Relaxed structures from a DFT study of the etch step (*N)2(*NH)SiF + H2O(g) → (*N)2SiF(OH)···*NH2 (H2O adding across the Si-N back bond (to *NH); biaxially strained by +2%) on β-Si3N4(0001) with 6.0 NH2 and 6.0 NH per nm²

They can include metastable forms, forms that only their symmetry keeps from distorting, and reference structures, such as a clean host or a free molecule. Many lattices were held, and may come from another functional. Learned potentials proposed many of the starting structures, and made any amorphous part.

A slab (1 F, 43 H, 68 N and 45 Si atoms), relaxed in r2SCAN+rVV10 with the first 60 atoms held:
157
Lattice="13.4213 0 0 -6.7106 11.6232 0 0 0 22.5" pbc="T T F"
H 11.125 0.996 6
H 6.996 1.388 6
H 2.011 1.49 6
H 4.414 4.87 6
H 0.285 5.262 6
H 8.721 5.365 6
H -2.296 8.745 6
H 6.996 9.137 6
H 2.011 9.239 6
H 4.637 1.903 6.36
H -0.671 2.781 6.36
H 9.454 3.065 6.359
H -2.073 5.777 6.36
H 6.04 6.655 6.36
H 2.743 6.939 6.359
H 4.637 9.652 6.36
H -0.671 10.53 6.36
H -3.967 10.814 6.359
N 8.947 0 7.197
Si 10.696 0.217 7.197
Si 7.885 1.406 7.197
Si 1.55 2.252 7.197
N -0.208 2.44 7.197
N 4.701 2.475 7.197
N 8.927 2.834 7.197
N 2.237 3.874 7.197
Si 3.986 4.091 7.197
Si 1.175 5.28 7.197
Si 8.261 6.126 7.197
N -2.009 6.349 7.197
N 6.503 6.314 7.197
N 2.217 6.708 7.197
N -4.474 7.749 7.197
Si -2.725 7.966 7.197
Si 7.885 9.155 7.197
Si 1.55 10 7.197
N -0.208 10.189 7.197
N 4.701 10.223 7.197
N -4.494 10.583 7.197
N 4.474 0 8.649
N 11.204 1.04 8.649
N 2.009 1.399 8.649
N 6.918 1.434 8.649
Si 5.16 1.623 8.649
Si -1.175 2.468 8.649
Si 9.436 3.658 8.649
N -2.237 3.874 8.649
N 4.494 4.915 8.649
N 0.207 5.309 8.649
N 8.72 5.274 8.649
Si -1.55 5.497 8.649
Si 5.536 6.343 8.649
Si 2.725 7.532 8.649
N 4.474 7.749 8.649
N -2.217 8.789 8.649
N 2.009 9.149 8.649
N 6.918 9.183 8.649
Si 5.16 9.372 8.649
Si -1.175 10.217 8.649
Si -3.986 11.406 8.649
N 8.948 0 10.12
Si 10.698 0.194 10.089
Si 7.905 1.418 10.089
Si 1.533 2.268 10.077
N -0.218 2.44 10.088
N 4.706 2.465 10.087
N 8.935 2.844 10.086
N 2.237 3.879 10.113
Si 3.987 4.071 10.088
Si 1.192 5.297 10.087
Si 8.242 6.136 10.089
N -2.004 6.338 10.085
N 6.491 6.312 10.085
N 2.222 6.72 10.086
N -4.473 7.748 10.117
Si -2.724 7.944 10.09
Si 7.903 9.164 10.089
Si 1.53 10.011 10.089
N -0.221 10.191 10.086
N 4.707 10.213 10.085
N -4.491 10.593 10.086
N 11.212 1.027 11.533
N 2.012 1.412 11.515
N 6.924 1.446 11.531
Si 5.18 1.604 11.536
Si -1.197 2.453 11.543
Si 9.441 3.684 11.54
N 4.5 4.902 11.533
N 0.213 5.32 11.53
N 8.709 5.274 11.532
Si -1.532 5.485 11.541
Si 5.514 6.333 11.54
Si 2.728 7.559 11.539
N -2.212 8.78 11.531
N 1.995 9.149 11.531
N 6.923 9.184 11.528
Si 5.182 9.355 11.538
Si -1.202 10.207 11.54
Si -3.987 11.43 11.539
N 4.471 0.001 11.637
N -2.232 3.872 11.642
N 4.473 7.747 11.634
Si 1.561 2.298 12.922
N -0.139 2.467 12.91
N 4.627 2.507 12.893
N 8.937 2.758 12.895
N -2.081 6.387 12.893
N 6.564 6.356 12.899
N 2.222 6.636 12.897
N -0.147 10.233 12.894
N 4.631 10.253 12.893
N -4.519 10.527 12.887
Si 10.669 0.212 12.974
Si 7.902 1.383 12.97
Si 3.956 4.094 12.973
Si 1.185 5.264 12.971
Si 8.276 6.154 12.972
Si -2.757 7.975 12.977
Si 7.895 9.14 12.974
Si 1.561 10.023 12.972
N 8.946 -0.001 13.124
N 2.235 3.877 13.106
N -4.478 7.755 13.119
H 4.329 1.891 13.644
H 9.691 2.693 13.582
H -0.453 3.166 13.587
H -2.509 5.768 13.584
H 2.971 6.577 13.588
H 6.248 7.051 13.58
H 4.214 9.631 13.588
H -0.48 10.899 13.593
H -3.885 10.609 13.677
F 2.04 1.479 14.221
N 11.116 1.123 14.371
N 6.891 1.332 14.373
N 4.4 4.994 14.373
N 0.173 5.178 14.363
N 8.843 5.308 14.366
N -2.297 8.868 14.377
N 6.881 9.06 14.37
N 2.123 9.179 14.369
H 12.1 1.331 14.483
H 6.264 2.116 14.501
H 8.555 4.341 14.458
H 5.377 5.245 14.467
H -0.519 5.909 14.478
H 1.827 8.216 14.47
H -1.312 9.075 14.485
H 6.219 9.82 14.474
H 10.709 0.807 15.241
H 7.376 1.12 15.236
H 4.008 4.674 15.249
H 0.634 4.956 15.235
H 8.752 5.804 15.243
H -2.706 8.557 15.248
H 7.376 8.898 15.238
H 2.049 9.681 15.243

A slab (1 F, 43 H, 68 N and 45 Si atoms), relaxed in r2SCAN+rVV10 with the first 60 atoms held:
157
Lattice="13.4213 0 0 -6.7106 11.6232 0 0 0 25" pbc="T T F"
H 11.125 0.996 6
H 6.996 1.388 6
H 2.011 1.49 6
H 4.414 4.87 6
H 0.285 5.262 6
H 8.721 5.365 6
H -2.296 8.745 6
H 6.996 9.137 6
H 2.011 9.239 6
H 4.637 1.903 6.36
H -0.671 2.781 6.36
H 9.454 3.065 6.359
H -2.073 5.777 6.36
H 6.04 6.655 6.36
H 2.743 6.939 6.359
H 4.637 9.652 6.36
H -0.671 10.53 6.36
H -3.967 10.814 6.359
N 8.947 0 7.197
Si 10.696 0.217 7.197
Si 7.885 1.406 7.197
Si 1.55 2.252 7.197
N -0.208 2.44 7.197
N 4.701 2.475 7.197
N 8.927 2.834 7.197
N 2.237 3.874 7.197
Si 3.986 4.091 7.197
Si 1.175 5.28 7.197
Si 8.261 6.126 7.197
N -2.009 6.349 7.197
N 6.503 6.314 7.197
N 2.217 6.708 7.197
N -4.474 7.749 7.197
Si -2.725 7.966 7.197
Si 7.885 9.155 7.197
Si 1.55 10 7.197
N -0.208 10.189 7.197
N 4.701 10.223 7.197
N -4.494 10.583 7.197
N 4.474 0 8.649
N 11.204 1.04 8.649
N 2.009 1.399 8.649
N 6.918 1.434 8.649
Si 5.16 1.623 8.649
Si -1.175 2.468 8.649
Si 9.436 3.658 8.649
N -2.237 3.874 8.649
N 4.494 4.915 8.649
N 0.207 5.309 8.649
N 8.72 5.274 8.649
Si -1.55 5.497 8.649
Si 5.536 6.343 8.649
Si 2.725 7.532 8.649
N 4.474 7.749 8.649
N -2.217 8.789 8.649
N 2.009 9.149 8.649
N 6.918 9.183 8.649
Si 5.16 9.372 8.649
Si -1.175 10.217 8.649
Si -3.986 11.406 8.649
N 8.948 0 10.121
Si 10.698 0.194 10.089
Si 7.905 1.418 10.088
Si 1.533 2.269 10.076
N -0.218 2.439 10.088
N 4.706 2.465 10.087
N 8.936 2.844 10.086
N 2.237 3.879 10.113
Si 3.987 4.071 10.088
Si 1.192 5.296 10.087
Si 8.242 6.136 10.089
N -2.003 6.338 10.085
N 6.491 6.312 10.086
N 2.222 6.72 10.086
N -4.473 7.748 10.118
Si -2.724 7.944 10.09
Si 7.903 9.163 10.088
Si 1.529 10.011 10.089
N -0.22 10.191 10.086
N 4.707 10.213 10.085
N -4.49 10.593 10.085
N 11.212 1.026 11.533
N 2.013 1.412 11.513
N 6.924 1.446 11.531
Si 5.181 1.604 11.536
Si -1.197 2.452 11.543
Si 9.442 3.683 11.539
N 4.5 4.902 11.532
N 0.213 5.32 11.53
N 8.71 5.273 11.531
Si -1.531 5.484 11.541
Si 5.514 6.333 11.54
Si 2.728 7.56 11.539
N -2.212 8.78 11.531
N 1.995 9.149 11.531
N 6.923 9.183 11.527
Si 5.182 9.354 11.538
Si -1.202 10.206 11.54
Si -3.987 11.43 11.539
N 4.471 0.001 11.635
N -2.231 3.871 11.64
N 4.473 7.747 11.634
Si 1.562 2.298 12.921
N -0.138 2.466 12.909
N 4.627 2.508 12.893
N 8.937 2.758 12.895
N -2.081 6.386 12.893
N 6.565 6.357 12.898
N 2.222 6.635 12.896
N -0.147 10.233 12.894
N 4.631 10.253 12.892
N -4.52 10.527 12.885
Si 10.669 0.211 12.973
Si 7.902 1.384 12.97
Si 3.957 4.094 12.973
Si 1.186 5.264 12.97
Si 8.276 6.154 12.971
Si -2.756 7.974 12.976
Si 7.896 9.14 12.972
Si 1.561 10.024 12.972
N 8.946 -0.001 13.122
N 2.235 3.877 13.105
N -4.477 7.754 13.117
H 4.334 1.892 13.645
H 9.692 2.69 13.58
H -0.451 3.166 13.587
H -2.511 5.767 13.583
H 2.973 6.575 13.587
H 6.25 7.053 13.578
H 4.213 9.631 13.587
H -0.481 10.898 13.593
H -3.891 10.615 13.679
F 2.044 1.477 14.217
N 11.116 1.123 14.369
N 6.893 1.333 14.374
N 4.401 4.994 14.372
N 0.173 5.177 14.361
N 8.844 5.307 14.364
N -2.296 8.866 14.378
N 6.882 9.059 14.369
N 2.123 9.179 14.367
H 12.101 1.331 14.48
H 6.271 2.121 14.505
H 8.561 4.339 14.451
H 5.377 5.249 14.464
H -0.521 5.906 14.475
H 1.829 8.215 14.465
H -1.311 9.071 14.486
H 6.219 9.819 14.473
H 10.711 0.805 15.24
H 7.378 1.115 15.234
H 4.011 4.676 15.249
H 0.633 4.956 15.234
H 8.744 5.8 15.242
H -2.704 8.548 15.247
H 7.377 8.898 15.236
H 2.045 9.678 15.243

A slab (1 F, 45 H, 68 N, 1 O and 45 Si atoms), relaxed in r2SCAN+rVV10 with the first 60 atoms held:
160
Lattice="13.4213 0 0 -6.7106 11.6232 0 0 0 25" pbc="T T F"
H 11.125 0.996 6
H 6.996 1.388 6
H 2.011 1.49 6
H 4.414 4.87 6
H 0.285 5.262 6
H 8.721 5.365 6
H -2.296 8.745 6
H 6.996 9.137 6
H 2.011 9.239 6
H 4.637 1.903 6.36
H -0.671 2.781 6.36
H 9.454 3.065 6.359
H -2.073 5.777 6.36
H 6.04 6.655 6.36
H 2.743 6.939 6.359
H 4.637 9.652 6.36
H -0.671 10.53 6.36
H -3.967 10.814 6.359
N 8.947 0 7.197
Si 10.696 0.217 7.197
Si 7.885 1.406 7.197
Si 1.55 2.252 7.197
N -0.208 2.44 7.197
N 4.701 2.475 7.197
N 8.927 2.834 7.197
N 2.237 3.874 7.197
Si 3.986 4.091 7.197
Si 1.175 5.28 7.197
Si 8.261 6.126 7.197
N -2.009 6.349 7.197
N 6.503 6.314 7.197
N 2.217 6.708 7.197
N -4.474 7.749 7.197
Si -2.725 7.966 7.197
Si 7.885 9.155 7.197
Si 1.55 10 7.197
N -0.208 10.189 7.197
N 4.701 10.223 7.197
N -4.494 10.583 7.197
N 4.474 0 8.649
N 11.204 1.04 8.649
N 2.009 1.399 8.649
N 6.918 1.434 8.649
Si 5.16 1.623 8.649
Si -1.175 2.468 8.649
Si 9.436 3.658 8.649
N -2.237 3.874 8.649
N 4.494 4.915 8.649
N 0.207 5.309 8.649
N 8.72 5.274 8.649
Si -1.55 5.497 8.649
Si 5.536 6.343 8.649
Si 2.725 7.532 8.649
N 4.474 7.749 8.649
N -2.217 8.789 8.649
N 2.009 9.149 8.649
N 6.918 9.183 8.649
Si 5.16 9.372 8.649
Si -1.175 10.217 8.649
Si -3.986 11.406 8.649
N 8.949 0 10.12
Si 10.699 0.194 10.089
Si 7.904 1.414 10.087
Si 1.534 2.268 10.076
N -0.218 2.441 10.087
N 4.705 2.464 10.088
N 8.934 2.842 10.084
N 2.237 3.878 10.114
Si 3.987 4.072 10.088
Si 1.194 5.298 10.086
Si 8.242 6.139 10.085
N -2.002 6.338 10.085
N 6.491 6.312 10.085
N 2.224 6.721 10.088
N -4.472 7.747 10.111
Si -2.724 7.944 10.088
Si 7.903 9.162 10.089
Si 1.53 10.01 10.09
N -0.22 10.191 10.086
N 4.71 10.215 10.088
N -4.491 10.593 10.087
N 11.208 1.035 11.533
N 2.005 1.409 11.517
N 6.922 1.437 11.529
Si 5.177 1.6 11.537
Si -1.201 2.457 11.538
Si 9.437 3.686 11.531
N 4.498 4.904 11.532
N 0.215 5.318 11.529
N 8.711 5.275 11.524
Si -1.53 5.487 11.54
Si 5.514 6.336 11.54
Si 2.733 7.564 11.542
N -2.212 8.779 11.528
N 1.999 9.151 11.531
N 6.929 9.174 11.527
Si 5.191 9.361 11.545
Si -1.2 10.204 11.541
Si -3.992 11.424 11.544
N -2.235 3.875 11.644
N 4.477 7.752 11.637
N -2.243 11.62 11.641
Si 1.557 2.302 12.916
N -0.147 2.489 12.915
N 4.628 2.508 12.891
N 8.911 2.764 12.882
N 6.565 6.35 12.899
N -2.071 6.387 12.896
N 2.22 6.64 12.897
N -0.141 10.225 12.891
N 4.667 10.282 12.892
N -4.536 10.529 12.897
Si 10.668 0.216 12.977
Si 7.895 1.374 12.968
Si 3.958 4.095 12.973
Si 1.19 5.269 12.968
Si 8.277 6.151 12.963
Si -2.754 7.973 12.973
Si 7.892 9.128 12.982
Si 1.569 10.017 12.98
N 2.234 3.876 13.106
N -4.47 7.743 13.099
N 2.236 11.621 13.123
H -0.407 3.264 13.535
H 9.616 2.794 13.612
H -2.5 5.767 13.585
H 2.961 6.595 13.599
H 6.249 7.05 13.577
H -0.488 10.865 13.606
H 4.359 1.898 13.657
H 4.4 9.678 13.667
H -3.889 10.597 13.679
F 2.024 1.474 14.221
H 11.894 1.734 14.342
N 11.146 1.055 14.412
N 6.9 1.331 14.379
N 4.397 4.991 14.374
N 0.172 5.166 14.357
N 8.839 5.301 14.363
N -2.305 8.87 14.372
N 6.914 8.997 14.395
N 2.121 9.183 14.376
H 6.291 2.122 14.543
H 8.461 4.371 14.494
H 5.369 5.26 14.468
H -0.517 5.897 14.479
H 1.816 8.23 14.519
H -1.321 9.059 14.51
H 6.494 9.854 14.745
H 10.438 1.327 15.077
H 7.355 1.037 15.232
H 0.631 4.933 15.227
H 8.794 5.829 15.225
H -2.758 8.608 15.237
H 7.431 8.591 15.167
H 2.168 9.703 15.241
H 4.004 4.678 15.251
H 0.679 0.334 15.361
H 12.578 0.252 15.459
O 6.685 11.591 15.911

A slab (1 F, 45 H, 68 N, 1 O and 45 Si atoms), relaxed in r2SCAN+rVV10 with the first 60 atoms held:
160
Lattice="13.4213 0 0 -6.7106 11.6232 0 0 0 25" pbc="T T F"
H 11.125 0.996 6
H 6.996 1.388 6
H 2.011 1.49 6
H 4.414 4.87 6
H 0.285 5.262 6
H 8.721 5.365 6
H -2.296 8.745 6
H 6.996 9.137 6
H 2.011 9.239 6
H 4.637 1.903 6.36
H -0.671 2.781 6.36
H 9.454 3.065 6.359
H -2.073 5.777 6.36
H 6.04 6.655 6.36
H 2.743 6.939 6.359
H 4.637 9.652 6.36
H -0.671 10.53 6.36
H -3.967 10.814 6.359
N 8.947 0 7.197
Si 10.696 0.217 7.197
Si 7.885 1.406 7.197
Si 1.55 2.252 7.197
N -0.208 2.44 7.197
N 4.701 2.475 7.197
N 8.927 2.834 7.197
N 2.237 3.874 7.197
Si 3.986 4.091 7.197
Si 1.175 5.28 7.197
Si 8.261 6.126 7.197
N -2.009 6.349 7.197
N 6.503 6.314 7.197
N 2.217 6.708 7.197
N -4.474 7.749 7.197
Si -2.725 7.966 7.197
Si 7.885 9.155 7.197
Si 1.55 10 7.197
N -0.208 10.189 7.197
N 4.701 10.223 7.197
N -4.494 10.583 7.197
N 4.474 0 8.649
N 11.204 1.04 8.649
N 2.009 1.399 8.649
N 6.918 1.434 8.649
Si 5.16 1.623 8.649
Si -1.175 2.468 8.649
Si 9.436 3.658 8.649
N -2.237 3.874 8.649
N 4.494 4.915 8.649
N 0.207 5.309 8.649
N 8.72 5.274 8.649
Si -1.55 5.497 8.649
Si 5.536 6.343 8.649
Si 2.725 7.532 8.649
N 4.474 7.749 8.649
N -2.217 8.789 8.649
N 2.009 9.149 8.649
N 6.918 9.183 8.649
Si 5.16 9.372 8.649
Si -1.175 10.217 8.649
Si -3.986 11.406 8.649
N 8.948 0 10.12
Si 10.698 0.193 10.088
Si 7.905 1.417 10.088
Si 1.533 2.269 10.074
N -0.218 2.439 10.088
N 4.705 2.465 10.087
N 8.936 2.844 10.086
N 2.236 3.878 10.112
Si 3.986 4.072 10.088
Si 1.192 5.297 10.089
Si 8.242 6.136 10.089
N -2.002 6.339 10.085
N 6.491 6.313 10.085
N 2.222 6.721 10.086
N -4.473 7.748 10.118
Si -2.724 7.944 10.089
Si 7.902 9.164 10.089
Si 1.53 10.01 10.089
N -0.22 10.19 10.086
N 4.707 10.213 10.085
N -4.49 10.593 10.086
N 11.212 1.027 11.533
N 2.013 1.409 11.513
N 6.925 1.444 11.531
Si 5.182 1.606 11.536
Si -1.2 2.454 11.541
Si 9.441 3.685 11.539
N 4.499 4.904 11.53
N 0.213 5.32 11.531
N 8.71 5.275 11.531
Si -1.53 5.486 11.542
Si 5.513 6.332 11.541
Si 2.728 7.559 11.541
N -2.213 8.781 11.531
N 1.995 9.149 11.532
N 6.923 9.187 11.528
Si 5.182 9.355 11.539
Si -1.201 10.206 11.54
Si -3.984 11.427 11.539
N 4.472 0.001 11.637
N -2.232 3.873 11.639
N 4.473 7.748 11.634
Si 1.558 2.309 12.902
N -0.141 2.469 12.908
N 4.633 2.514 12.89
N 8.935 2.76 12.894
N -2.078 6.388 12.894
N 6.566 6.354 12.897
N 2.22 6.638 12.898
N -0.147 10.233 12.895
N 4.629 10.254 12.893
N -4.518 10.53 12.891
Si 10.667 0.213 12.973
Si 7.902 1.385 12.969
Si 3.961 4.101 12.977
Si 1.182 5.268 12.977
Si 8.276 6.155 12.971
Si -2.755 7.974 12.976
Si 7.895 9.141 12.974
Si 1.561 10.023 12.973
N 8.944 0 13.123
N 2.236 3.878 13.096
N -4.477 7.756 13.118
H 9.689 2.694 13.582
H -0.444 3.181 13.579
H -2.498 5.77 13.59
H 2.969 6.575 13.59
H 6.242 7.035 13.587
H 4.209 9.632 13.586
H -0.483 10.896 13.594
H 4.385 1.906 13.664
H -3.863 10.588 13.669
F 2.027 1.513 14.239
N 11.114 1.128 14.367
N 6.895 1.337 14.378
N 4.379 4.99 14.383
N 0.19 5.159 14.376
N 8.846 5.31 14.365
N -2.298 8.87 14.377
N 6.88 9.06 14.369
N 2.125 9.18 14.369
H 12.097 1.351 14.469
H 6.302 2.143 14.53
H 8.558 4.343 14.455
H 5.349 5.238 14.522
H -0.498 5.885 14.523
H 1.838 8.215 14.468
H -1.311 9.07 14.483
H 6.213 9.815 14.472
H 10.718 0.81 15.241
H 7.386 1.097 15.23
H 3.911 4.716 15.24
H 0.672 4.901 15.231
H 8.746 5.804 15.242
H -2.697 8.539 15.246
H 7.37 8.894 15.239
H 2.051 9.68 15.245
H 2.199 2.957 15.578
O 2.26 3.617 16.286
H 2.204 3.107 17.099

A slab (1 F, 45 H, 68 N, 1 O and 45 Si atoms), relaxed in r2SCAN+rVV10 with the first 60 atoms held:
160
Lattice="13.4213 0 0 -6.7106 11.6232 0 0 0 25" pbc="T T F"
H 11.125 0.996 6
H 6.996 1.388 6
H 2.011 1.49 6
H 4.414 4.87 6
H 0.285 5.262 6
H 8.721 5.365 6
H -2.296 8.745 6
H 6.996 9.137 6
H 2.011 9.239 6
H 4.637 1.903 6.36
H -0.671 2.781 6.36
H 9.454 3.065 6.359
H -2.073 5.777 6.36
H 6.04 6.655 6.36
H 2.743 6.939 6.359
H 4.637 9.652 6.36
H -0.671 10.53 6.36
H -3.967 10.814 6.359
N 8.947 0 7.197
Si 10.696 0.217 7.197
Si 7.885 1.406 7.197
Si 1.55 2.252 7.197
N -0.208 2.44 7.197
N 4.701 2.475 7.197
N 8.927 2.834 7.197
N 2.237 3.874 7.197
Si 3.986 4.091 7.197
Si 1.175 5.28 7.197
Si 8.261 6.126 7.197
N -2.009 6.349 7.197
N 6.503 6.314 7.197
N 2.217 6.708 7.197
N -4.474 7.749 7.197
Si -2.725 7.966 7.197
Si 7.885 9.155 7.197
Si 1.55 10 7.197
N -0.208 10.189 7.197
N 4.701 10.223 7.197
N -4.494 10.583 7.197
N 4.474 0 8.649
N 11.204 1.04 8.649
N 2.009 1.399 8.649
N 6.918 1.434 8.649
Si 5.16 1.623 8.649
Si -1.175 2.468 8.649
Si 9.436 3.658 8.649
N -2.237 3.874 8.649
N 4.494 4.915 8.649
N 0.207 5.309 8.649
N 8.72 5.274 8.649
Si -1.55 5.497 8.649
Si 5.536 6.343 8.649
Si 2.725 7.532 8.649
N 4.474 7.749 8.649
N -2.217 8.789 8.649
N 2.009 9.149 8.649
N 6.918 9.183 8.649
Si 5.16 9.372 8.649
Si -1.175 10.217 8.649
Si -3.986 11.406 8.649
N 8.947 0.001 10.117
Si 10.697 0.195 10.09
Si 7.905 1.418 10.088
Si 1.533 2.269 10.074
N -0.218 2.438 10.09
N 4.705 2.465 10.086
N 8.937 2.844 10.086
N 2.236 3.879 10.113
Si 3.986 4.072 10.087
Si 1.192 5.297 10.088
Si 8.244 6.135 10.089
N -2.003 6.337 10.087
N 6.493 6.313 10.084
N 2.222 6.721 10.086
N -4.473 7.748 10.117
Si -2.724 7.943 10.089
Si 7.902 9.164 10.088
Si 1.529 10.012 10.088
N -0.221 10.191 10.086
N 4.706 10.213 10.084
N -4.491 10.595 10.088
N 11.21 1.025 11.535
N 2.018 1.414 11.512
N 6.922 1.447 11.53
Si 5.179 1.605 11.537
Si 9.446 3.682 11.54
N 4.5 4.906 11.529
N 0.214 5.321 11.53
N 8.715 5.273 11.529
Si -1.53 5.482 11.543
Si 5.516 6.334 11.538
Si 2.728 7.562 11.538
N -2.215 8.781 11.53
N 1.994 9.15 11.53
N 6.921 9.188 11.526
Si 5.179 9.356 11.537
Si -1.202 10.206 11.541
Si -3.99 11.43 11.544
N 4.468 0 11.642
Si -1.193 2.446 11.55
N -2.226 3.868 11.645
N 4.473 7.748 11.633
Si 1.573 2.314 12.909
N -0.127 2.443 12.912
N 4.63 2.515 12.89
N 8.938 2.758 12.896
N -2.074 6.388 12.896
N 6.568 6.352 12.894
N 2.22 6.642 12.897
N -0.148 10.231 12.896
N 4.629 10.252 12.894
N -4.531 10.533 12.906
Si 10.668 0.214 12.981
Si 7.901 1.385 12.968
Si 3.962 4.102 12.971
Si 1.183 5.272 12.973
Si 8.279 6.151 12.969
Si -2.753 7.972 12.975
Si 7.89 9.129 12.97
Si 1.56 10.026 12.971
N 8.941 0.001 13.113
N 2.239 3.89 13.1
N -4.474 7.754 13.114
H 4.347 1.903 13.65
H 9.692 2.694 13.583
H -0.474 3.078 13.632
H -2.499 5.769 13.59
H 2.97 6.583 13.588
H 6.257 7.047 13.576
H 4.184 9.632 13.575
H -3.829 10.54 13.646
H -0.479 10.901 13.592
F 2.104 1.512 14.209
N 11.097 1.106 14.393
N 6.891 1.333 14.372
N 4.404 5 14.371
N 0.18 5.182 14.369
N 8.848 5.311 14.365
N -2.31 8.881 14.37
N 6.866 9.029 14.353
N 2.131 9.184 14.364
H 6.117 9.705 14.44
H 6.279 2.127 14.513
H 8.568 4.343 14.461
H 5.38 5.252 14.469
H -0.509 5.912 14.495
H 1.838 8.222 14.473
H -1.329 9.098 14.49
H 12.081 1.123 14.64
H -5.996 11.297 15.004
H 10.575 0.809 15.21
H 7.375 1.102 15.231
H 4.004 4.693 15.247
H 0.646 4.953 15.237
H 8.759 5.809 15.241
H -2.736 8.592 15.24
H 7.318 8.875 15.244
H 2.086 9.689 15.239
O 0.389 0.065 15.828
H 0.946 0.845 15.915

A slab (1 F, 45 H, 68 N, 1 O and 45 Si atoms), relaxed in r2SCAN+rVV10 with the first 60 atoms held:
160
Lattice="13.4213 0 0 -6.7106 11.6232 0 0 0 25" pbc="T T F"
H 11.125 0.996 6
H 6.996 1.388 6
H 2.011 1.49 6
H 4.414 4.87 6
H 0.285 5.262 6
H 8.721 5.365 6
H -2.296 8.745 6
H 6.996 9.137 6
H 2.011 9.239 6
H 4.637 1.903 6.36
H -0.671 2.781 6.36
H 9.454 3.065 6.359
H -2.073 5.777 6.36
H 6.04 6.655 6.36
H 2.743 6.939 6.359
H 4.637 9.652 6.36
H -0.671 10.53 6.36
H -3.967 10.814 6.359
N 8.947 0 7.197
Si 10.696 0.217 7.197
Si 7.885 1.406 7.197
Si 1.55 2.252 7.197
N -0.208 2.44 7.197
N 4.701 2.475 7.197
N 8.927 2.834 7.197
N 2.237 3.874 7.197
Si 3.986 4.091 7.197
Si 1.175 5.28 7.197
Si 8.261 6.126 7.197
N -2.009 6.349 7.197
N 6.503 6.314 7.197
N 2.217 6.708 7.197
N -4.474 7.749 7.197
Si -2.725 7.966 7.197
Si 7.885 9.155 7.197
Si 1.55 10 7.197
N -0.208 10.189 7.197
N 4.701 10.223 7.197
N -4.494 10.583 7.197
N 4.474 0 8.649
N 11.204 1.04 8.649
N 2.009 1.399 8.649
N 6.918 1.434 8.649
Si 5.16 1.623 8.649
Si -1.175 2.468 8.649
Si 9.436 3.658 8.649
N -2.237 3.874 8.649
N 4.494 4.915 8.649
N 0.207 5.309 8.649
N 8.72 5.274 8.649
Si -1.55 5.497 8.649
Si 5.536 6.343 8.649
Si 2.725 7.532 8.649
N 4.474 7.749 8.649
N -2.217 8.789 8.649
N 2.009 9.149 8.649
N 6.918 9.183 8.649
Si 5.16 9.372 8.649
Si -1.175 10.217 8.649
Si -3.986 11.406 8.649
N 8.947 -0.001 10.118
Si 10.696 0.193 10.09
Si 7.905 1.417 10.088
Si 1.535 2.27 10.074
N -0.216 2.441 10.085
N 4.706 2.466 10.087
N 8.934 2.844 10.085
N 2.236 3.881 10.116
Si 3.987 4.072 10.088
Si 1.191 5.297 10.09
Si 8.243 6.137 10.088
N -2.002 6.338 10.086
N 6.492 6.313 10.085
N 2.221 6.721 10.087
N -4.472 7.748 10.117
Si -2.723 7.944 10.09
Si 7.903 9.164 10.089
Si 1.53 10.01 10.088
N -0.22 10.189 10.086
N 4.708 10.213 10.085
N -4.489 10.593 10.086
N 11.207 1.028 11.531
N 2.021 1.415 11.511
N 6.924 1.445 11.53
Si 5.182 1.603 11.535
Si -1.202 2.45 11.535
Si 9.437 3.683 11.539
N 4.501 4.904 11.533
N 0.211 5.319 11.539
N 8.709 5.275 11.53
Si -1.536 5.482 11.541
Si 5.515 6.336 11.54
Si 2.732 7.563 11.539
N -2.208 8.777 11.533
N 1.997 9.149 11.531
N 6.925 9.185 11.528
Si 5.185 9.361 11.541
Si -1.198 10.205 11.542
Si -3.983 11.429 11.538
N 4.473 -0.001 11.635
N -2.234 3.87 11.638
N 4.476 7.751 11.634
Si 1.563 2.303 12.91
N -0.134 2.457 12.885
N 4.63 2.508 12.892
N 8.931 2.763 12.895
N -2.086 6.377 12.899
N 6.564 6.358 12.9
N 2.235 6.634 12.897
N -0.142 10.233 12.895
N 4.641 10.264 12.895
N -4.518 10.53 12.887
Si 10.676 0.222 12.985
Si 7.902 1.383 12.968
Si 3.963 4.094 12.973
Si 1.193 5.267 12.971
Si 8.275 6.155 12.971
Si -2.755 7.973 12.979
Si 7.897 9.142 12.975
Si 1.568 10.028 12.972
N 8.948 0.003 13.116
N 2.239 3.878 13.106
N -4.476 7.755 13.116
H 9.691 2.687 13.574
H -0.507 3.026 13.64
H -2.557 5.76 13.567
H 2.993 6.569 13.579
H 6.252 7.058 13.577
H 4.235 9.644 13.598
H -0.477 10.897 13.593
H 4.363 1.896 13.657
H -3.884 10.612 13.679
F 2.031 1.489 14.226
N 11.077 1.136 14.383
N 6.894 1.33 14.374
N 4.403 4.992 14.375
N 0.211 5.248 14.411
N 8.851 5.309 14.36
H -0.561 5.91 14.358
N -2.291 8.865 14.376
N 6.885 9.06 14.371
N 2.133 9.184 14.366
H 6.291 2.129 14.524
H 8.576 4.339 14.451
H 5.377 5.254 14.466
H 1.842 8.221 14.47
H -1.306 9.077 14.478
H 6.231 9.824 14.486
H 12.023 1.39 14.636
H 10.544 0.924 15.215
H 7.378 1.089 15.23
H 0.765 5.464 15.235
H 8.773 5.8 15.24
H 7.377 8.881 15.237
H 2.079 9.687 15.241
H 4.019 4.666 15.253
H -2.693 8.555 15.25
H -0.03 3.546 15.541
H 0.759 2.251 15.745
O -0.042 2.705 16.034
